Computed properties of TaVPd10 (C2/m)

TaVPd10 was modelled from VPd5 (Cmmm; itself a constructed crystal) by replacing 50% of the V by Ta in an ordered pattern.

How was it computed?
We optimised the atoms and lattice with plane-wave r2SCAN in VASP, keeping the symmetry. For comparison we relaxed it with PBEsol (VASP), the machine-learned potential SevenNet-0 and BEEF-vdW (VASP).

Computing times, on virtual CPUs of a shared Intel Xeon server
Method | k-points | One run
r2SCAN (VASP) | 6×6×5 | not given
r2SCAN (GPAW) | 6×6×5 | 15 min on 8 CPUs
PBEsol (VASP) | 6×6×5 | not given
BEEF-vdW (VASP) | 6×6×5 | not given
SevenNet-0 | n/a | under 1 s on 1 CPU
PBEsol+DMFT (w2dynamics) | 6×6×6 | not given
One run is the wall time to compute the 12-atom cell from scratch, at fixed geometry with those k-points, plus any analysis of its bands, orbitals and charges, which differs between methods. DMFT's k-points and times are for primitive cells, which can have fewer atoms, and one run covers its bands and all the iterations of its loop.

r2SCAN tends to overstate a metal's moments. BEEF-vdW is a GGA with nonlocal correlation for dispersion forces, fitted with surface chemistry in mind. The density of states is a broadened average over interpolated bands, and can be 20% or more from the value at the Fermi level itself. The spins were started parallel, and another order may lie lower.

Where are the atoms?
Monoclinic, C2/m (No. 12), with a = 7.871 Å, b = 7.871 Å, c = 6.134 Å, β = 108.7°
Ta 2a (0, 0, 0)
V 2b (0, 1/2, 0)
Pd 4e (1/4, 1/4, 0), 4i (0.170, 0, 0.678), 4i (0.330, 0, 0.321), 8j (0.082, 0.250, 0.328)

What does the calculation predict?
Formation energy (eV/atom): r2SCAN gives −0.325, PBEsol gives −0.319, SevenNet-0 gives −0.314, BEEF-vdW gives −0.277
Spin moment per atom (μB): r2SCAN gives 0.16, PBEsol gives 0.08, BEEF-vdW gives 0.13
Volume per atom (Å³): r2SCAN gives 15.00, PBEsol gives 14.55, SevenNet-0 gives 15.35, BEEF-vdW gives 15.60
Bulk modulus (GPa): SevenNet-0 gives 170
Density of states within 0.4 eV of E_F (states/eV per atom): r2SCAN gives 0.72, PBEsol gives 0.81, BEEF-vdW gives 0.82

It has no band gap in r2SCAN, and the states at the Fermi level are mainly Pd d. Dynamical mean-field theory (PBEsol+DMFT in w2dynamics; U = 5.1 eV and J = 0.7 eV on Pd d; U = 4.9 eV and J = 0.64 eV on V d) describes the paramagnet at 600 K. Such results depend on U and J. The paramagnet is a metal whose quasiparticles are damped, so its mass enhancement is rough. It has a mass enhancement of 2.1 and unscreened d moments of up to 1.7 μB.

What is known of its stability?
At 0 K, SevenNet-0 finds no imaginary vibration at the zone centre. Its r2SCAN energy of mixing from VPd5 and TaPd5 in the Cmmm structure is −9 meV/atom.